Relaxed structures: I41/a CaMoO4(112) on I-42m Zr3GeO8(001)

1 cell of CaMoO4(112) on 2 of Zr3GeO8(001), with [11-1] along [110]; the film is strained by +5.0% and −3.9% in the plane and −0.1% along its normal. The learned potential PET-MAD placed the film on the substrate, for up to three pairs of terminations. DFT then relaxed up to 6 Å on each side of the interface, with the rest of the substrate held and the rest of the film rigid, and the same atoms of each slab alone.

The interface (12 Ca, 8 Ge, 12 Mo, 112 O and 24 Zr atoms), relaxed in r2SCAN+rVV10:
168
Lattice="5.0088 5.0088 0 -5.0088 5.0088 0 0 0 53.76" pbc="T T F"
O 1.334 1.342 7.183
O -1.346 3.671 7.182
O 3.663 3.671 7.182
O 1.334 6.351 7.183
Ge 2.499 2.505 7.888
Ge 2.499 7.514 7.888
Zr -0.006 5.011 8.118
Zr 5.003 5.011 8.118
O -1.429 6.434 8.849
O 3.58 6.434 8.849
O 1.418 3.585 8.851
O 1.418 8.594 8.851
O 0.961 0.966 9.785
O -0.971 4.044 9.784
O 4.038 4.044 9.784
O 0.961 5.975 9.785
Zr -0.002 2.507 10.674
Zr -2.508 5.012 10.675
Zr 2.501 5.012 10.675
Zr -0.002 7.516 10.674
O -1.531 1.532 11.605
O -3.479 3.48 11.603
O 1.53 3.48 11.603
O -1.531 6.541 11.605
O 1.069 1.069 12.367
O -1.069 3.94 12.367
O 3.94 3.94 12.367
O 1.069 6.078 12.367
Ge 0 0 13.304
Zr -2.504 2.504 13.304
Zr 2.504 2.504 13.304
Ge 0 5.009 13.304
O -1.069 1.069 14.241
O -3.94 3.94 14.241
O 1.069 3.94 14.241
O -1.069 6.078 14.241
O 1.519 1.519 14.966
O -1.519 3.49 14.966
O 3.49 3.49 14.966
O 1.519 6.528 14.966
Zr 0 2.504 15.917
Zr -2.504 5.009 15.917
Zr 2.504 5.009 15.917
Zr 0 7.513 15.917
O -0.985 0.985 16.869
O -4.023 4.023 16.869
O 0.985 4.023 16.869
O -0.985 5.994 16.869
O 1.435 1.435 17.594
O -1.435 3.573 17.594
O 3.573 3.573 17.594
O 1.435 6.444 17.594
Zr 0 0 18.531
Ge -2.504 2.504 18.531
Ge 2.504 2.504 18.531
Zr 0 5.009 18.531
O -1.435 1.435 19.468
O -3.573 3.573 19.468
O 1.435 3.573 19.468
O -1.435 6.444 19.468
O 0.986 0.986 20.193
O -0.986 4.023 20.193
O 4.023 4.023 20.193
O 0.986 5.994 20.193
Zr 0 2.504 21.145
Zr -2.504 5.009 21.145
Zr 2.504 5.009 21.145
Zr 0 7.513 21.145
O -1.544 6.553 22.046
O -1.514 1.53 22.105
O 1.51 3.49 22.089
O 1.499 8.516 22.135
O -1.089 3.964 22.841
O -3.938 6.071 22.82
O 1.101 6.062 22.786
O 3.927 3.944 22.855
Ge 0.008 5.036 23.732
Zr -2.493 2.522 23.79
Zr 2.489 2.49 23.75
Ge -4.994 5.001 23.759
O -1.031 6.201 24.545
O -1.037 1.066 24.705
O 1.02 3.929 24.685
O 1.017 8.949 24.776
O -3.431 6.463 25.386
O 1.448 6.51 25.354
O -1.571 3.454 25.521
O 3.426 3.522 25.53
Zr 2.3 4.978 26.327
Zr -0.105 7.431 26.297
Zr -0.012 2.309 26.355
Zr -2.617 4.92 26.502
O -0.775 5.705 27.016
O 1.141 3.681 27.348
O 3.4 6.34 27.32
O 1.047 8.548 27.542
O 0.979 0.98 27.773
O -1.318 7.458 28.64
O -1.969 4.531 28.804
O 0.939 5.643 29.174
Mo -4.368 4.8 29.303
Mo -0.82 5.886 29.298
Ca 2.833 7.147 29.426
Ca 1.752 3.359 29.533
O 3.918 4.939 29.514
O 1.047 8.334 30.223
O -3.751 6.107 30.334
O -0.342 3.429 30.681
O -1.056 6.162 31.043
O 2.631 6.316 31.664
O 2.234 3.506 31.809
Mo -0.557 3.708 32.434
Ca 0.651 7.411 32.445
O -0.141 9.619 32.37
Mo 3.141 4.862 32.541
Ca -3.063 6.177 32.549
O -2.291 3.94 32.689
O 0.309 5.088 33.172
O -0.033 2.247 33.276
O -1.408 7.484 33.828
O 2.881 5.181 34.267
O -3.434 5.409 34.801
O 1.15 7.576 34.869
O -1.193 3.642 35.359
Ca -0.403 1.426 35.583
Mo -2.926 3.911 35.597
Ca 0.866 5.219 35.594
Mo -1.621 7.744 35.579
O 1.655 3.003 35.823
O -0.692 9.089 36.31
O -1.111 6.248 36.38
O 2.589 6.473 36.91
O -3.139 4.169 37.349
O 0.564 4.397 37.884
O 0.139 1.556 37.951
O -2.204 7.639 38.441
Mo 1.072 2.899 38.68
Ca -1.415 5.424 38.666
Mo 2.376 6.733 38.662
Ca -0.146 9.216 38.676
O 0.644 7 38.906
O -1.703 3.069 39.392
O 2.887 5.237 39.463
O -3.431 5.461 39.993
O 0.858 3.158 40.432
O -0.882 5.566 41.034
O -0.502 8.396 40.952
O 1.771 6.691 41.581
Mo -3.672 5.748 41.724
Ca -1.13 3.225 41.795
Ca 2.559 4.466 41.8
Mo 0.024 6.921 41.773
O -0.395 0.959 41.981
O -2.82 7.129 42.463
O -3.099 4.292 42.552
O 0.51 4.554 43.134
O -0.269 7.253 43.494
O -1.44 2.43 44.086
O 3.217 4.47 44.203
Ca -3.327 3.464 44.71
Ca -2.412 7.206 44.731
O -4.199 5.613 44.77
Mo 0.29 4.875 44.897
Mo 4.045 5.906 44.908
O -1.455 5.105 45.254
O 1.164 6.294 45.465
O 0.922 3.469 45.727
O 3.729 5.978 46.567

The strained slab of I41/a CaMoO4(112) alone (12 Ca, 12 Mo and 48 O atoms), relaxed in r2SCAN+rVV10:
72
Lattice="5.0088 5.0088 0 -5.0088 5.0088 0 0 0 32" pbc="T T F"
O -4.309 4.661 6.571
O -1.47 7.142 7.42
O -1.758 4.324 7.685
O 0.881 5.5 7.891
Mo -4.604 4.711 8.238
Mo -0.863 5.731 8.255
Ca 1.853 3.409 8.399
O 3.639 4.991 8.393
Ca 2.76 7.141 8.415
O -3.785 6.152 8.945
O 0.884 8.181 9.052
O -0.287 3.391 9.637
O -1.082 6.064 10.016
O 2.54 6.34 10.582
O 2.251 3.498 10.672
O -0.168 9.668 11.144
Ca -3.128 6.163 11.338
Ca 0.571 7.4 11.341
Mo -0.58 3.717 11.358
Mo 3.11 4.879 11.406
O -2.326 3.939 11.561
O 0.33 5.066 12.104
O -0.064 2.234 12.177
O -1.415 7.471 12.698
O 2.875 5.167 13.137
O -3.44 5.395 13.671
O 1.144 7.563 13.739
O -1.2 3.628 14.229
Mo -1.628 7.731 14.45
Ca -0.41 1.413 14.454
Mo -2.933 3.897 14.468
Ca 0.859 5.205 14.464
O 1.648 2.99 14.693
O -0.699 9.076 15.18
O -1.117 6.235 15.25
O 2.583 6.459 15.78
O -3.146 4.156 16.22
O 0.132 1.543 16.822
O 0.557 4.384 16.754
O -2.211 7.626 17.312
Ca -1.421 5.411 17.536
Mo 2.37 6.72 17.532
Ca -0.153 9.203 17.547
Mo 1.065 2.886 17.55
O 0.637 6.987 17.776
O -1.71 3.056 18.262
O 2.88 5.224 18.333
O -3.438 5.448 18.863
O 0.852 3.145 19.302
O -0.509 8.383 19.822
O -0.889 5.552 19.904
O 1.765 6.678 20.451
Mo -3.679 5.734 20.594
Mo 0.017 6.907 20.643
Ca -1.136 3.212 20.665
Ca 2.553 4.453 20.67
O -0.401 0.945 20.852
O -2.827 7.116 21.334
O -3.106 4.279 21.422
O 0.503 4.541 22.005
O -0.276 7.24 22.364
O -1.447 2.416 22.956
O 3.211 4.456 23.073
Ca -3.334 3.45 23.58
O -4.206 5.6 23.64
Ca -2.418 7.192 23.602
Mo 0.283 4.861 23.767
Mo 4.039 5.893 23.778
O -1.461 5.091 24.125
O 1.157 6.281 24.336
O 0.915 3.456 24.597
O 3.722 5.965 25.438

The interface (12 Ca, 8 Ge, 12 Mo, 112 O and 24 Zr atoms), relaxed in r2SCAN+rVV10:
168
Lattice="5.0088 5.0088 0 -5.0088 5.0088 0 0 0 53.76" pbc="T T F"
O 1.163 1.177 7.152
O -1.17 3.853 7.153
O 3.839 3.853 7.153
O 1.163 6.186 7.152
Zr -0.005 2.514 8.11
Zr -2.511 5.018 8.109
Zr 2.498 5.018 8.109
Zr -0.005 7.523 8.11
O -1.504 1.508 9.002
O -3.507 3.511 9
O 1.502 3.511 9
O -1.504 6.517 9.002
O 1.074 1.077 9.828
O -1.073 3.934 9.827
O 1.074 6.085 9.828
O -1.073 8.943 9.827
Ge 0 0 10.738
Zr -2.505 2.506 10.714
Zr 2.503 2.506 10.714
Ge 0 5.009 10.738
O -1.078 1.078 11.65
O -3.929 3.932 11.65
O 1.079 3.932 11.65
O -1.078 6.087 11.65
O 1.519 1.519 12.393
O -1.519 3.49 12.393
O 3.49 3.49 12.393
O 1.519 6.528 12.393
Zr 0 2.504 13.345
Zr -2.504 5.009 13.345
Zr 2.504 5.009 13.345
Zr 0 7.513 13.345
O -0.985 0.985 14.297
O -4.023 4.023 14.297
O 0.985 4.023 14.297
O -0.985 5.994 14.297
O 1.435 1.435 15.022
O -1.435 3.573 15.022
O 3.573 3.573 15.022
O 1.435 6.444 15.022
Zr 0 0 15.959
Ge -2.504 2.504 15.959
Ge 2.504 2.504 15.959
Zr 0 5.009 15.959
O -1.435 1.435 16.896
O -3.573 3.573 16.896
O 1.435 3.573 16.896
O -1.435 6.444 16.896
O 0.986 0.986 17.621
O -0.986 4.023 17.621
O 4.023 4.023 17.621
O 0.986 5.994 17.621
Zr 0 2.504 18.572
Zr -2.504 5.009 18.572
Zr 2.504 5.009 18.572
Zr 0 7.513 18.572
O -1.519 1.519 19.524
O -3.49 3.49 19.524
O 1.519 3.49 19.524
O -1.519 6.528 19.524
O 1.069 1.069 20.249
O -1.069 3.94 20.249
O 3.94 3.94 20.249
O 1.069 6.078 20.249
Ge 0 0 21.186
Zr -2.504 2.504 21.186
Zr 2.504 2.504 21.186
Ge 0 5.009 21.186
O 1.052 3.913 22.096
O -1.067 6.087 22.097
O 3.939 6.078 22.114
O 1.046 8.938 22.133
O -3.505 6.505 22.8
O -1.558 3.484 22.918
O 3.466 3.488 22.891
O 1.52 6.524 22.868
Zr 0.04 2.511 23.762
Zr -2.561 5.02 23.816
Zr 2.528 5.01 23.836
Zr 0.016 7.524 23.805
O -1.017 1.075 24.74
O 0.875 4.133 24.664
O -1.035 6.021 24.678
O 0.916 9.083 24.792
O 1.394 1.523 25.401
O 1.303 6.556 25.523
O 3.435 3.68 25.616
O -1.537 3.716 25.725
Zr -0.045 5.098 26.311
Zr -0.073 0.117 26.458
Ge 2.388 2.504 26.527
Ge 2.377 7.579 26.521
O 3.316 6.265 27.199
O -1.235 6.592 27.246
O 1.224 3.689 27.262
O 1.295 8.55 27.515
O -3.818 6.071 27.845
O 4.226 4.543 28.703
O 1.389 5.676 29.136
O -1.343 2.499 29.262
Mo -3.389 4.865 29.315
O -1.653 5.044 29.399
Mo 3.148 5.869 29.441
Ca -0.533 7.187 29.445
Ca 0.7 3.331 29.533
O 1.221 8.394 30.228
O 1.009 1.099 30.415
O 2.702 3.324 30.681
O 3.294 5.839 31.233
O -0.27 6.262 31.663
O 0.105 3.465 31.817
Mo 2.874 3.718 32.439
O -2.513 4.578 32.363
Ca 1.656 7.389 32.495
Ca 0.372 1.149 32.612
Mo -0.788 4.826 32.564
O -0.405 8.908 32.753
O 1.952 5.027 33.258
O -2.64 7.258 33.279
O -1.289 2.452 33.859
O -0.57 5.158 34.299
O -4.273 5.386 34.833
O 1.161 7.553 34.901
O 3.504 3.619 35.391
Mo -1.077 2.712 35.611
Ca 1.446 5.196 35.625
Ca -2.294 6.412 35.615
Mo 0.228 8.897 35.629
O 0.656 2.98 35.855
O -2.006 4.057 36.341
O 3.422 6.225 36.412
O -0.278 6.45 36.942
O 0.441 9.155 37.381
O 1.747 4.374 37.915
O -2.837 6.542 37.983
O -0.493 2.607 38.473
Mo 1.24 2.876 38.712
Ca -2.552 4.184 38.708
Ca 3.726 5.401 38.698
Mo -0.065 6.71 38.694
O 1.667 6.978 38.937
O -0.994 8.055 39.424
O -0.575 5.214 39.494
O -4.276 5.438 40.025
O 1.453 3.135 40.464
O -2.196 3.364 40.984
O 3.193 5.543 41.066
O 0.54 6.668 41.612
Ca -0.248 4.443 41.831
Mo -4.034 5.725 41.755
Mo 2.287 6.898 41.805
Ca -1.568 8.211 41.827
O -2.303 5.945 42.013
O 0.122 2.098 42.495
O 0.401 9.278 42.584
O 1.801 4.531 43.166
O 2.581 7.23 43.526
O -1.258 7.416 44.118
O -0.906 4.447 44.234
Ca 0.629 8.45 44.742
Ca -0.286 2.174 44.763
O -3.507 5.59 44.801
Mo 2.021 4.852 44.929
Mo -1.734 5.883 44.94
O 3.766 5.082 45.286
O 1.147 6.271 45.497
O 1.39 3.446 45.759
O -1.418 5.955 46.599
